Relaxed structures: Ge/GaAs on AlAs(110)

Each layer is strained to the substrate's lattice, and an alloy is one quasirandom cell.

A superlattice of the two layers (As8Ga8Ge16), relaxed in r2SCAN:
32
Lattice="4.0058 0 0 0 5.665 0 0 0 31.9242" pbc="T T T"
Ge 0 0.023 1.028
Ge 2.003 4.278 0.969
Ge 0 1.503 2.985
Ge 2.003 2.917 2.998
Ge 0 0.072 4.979
Ge 2.003 4.323 4.997
Ge 0 1.489 6.978
Ge 2.003 2.903 6.991
Ge 0 0.071 8.974
Ge 2.003 4.322 8.987
Ge 0 1.491 10.968
Ge 2.003 2.905 10.986
Ge 0 0.085 12.968
Ge 2.003 4.336 12.981
Ge 2.003 2.856 14.938
Ge 0 1.445 14.997
Ga 0 5.642 16.939
As 2.003 4.209 16.987
As 0 1.336 18.976
Ga 2.003 2.746 18.963
As 2.003 4.179 20.951
Ga 0 5.591 20.968
Ga 2.003 2.759 22.945
As 0 1.347 22.958
As 2.003 4.18 24.935
Ga 0 5.592 24.949
As 0 1.346 26.942
Ga 2.003 2.758 26.924
As 2.003 4.169 28.915
Ga 0 5.579 28.929
As 0 1.377 30.904
Ga 2.003 2.809 30.952
